Relaxed structures: bilayer In2Te5 (group 15)

The layers stand free in vacuum.

One layer alone (In2Te5), relaxed in r2SCAN+rVV10:
7
Lattice="4.3129 -0.001 0 -2.1587 8.3077 0 0 0 25.92" pbc="T T F"
Te -0.004 6.706 14.285
Te 2.15 2.401 14.6
In -0.006 4.137 15.232
Te 2.146 7.291 16.347
In 2.15 2.135 17.463
Te -0.006 3.872 18.094
Te -0.004 7.875 18.409
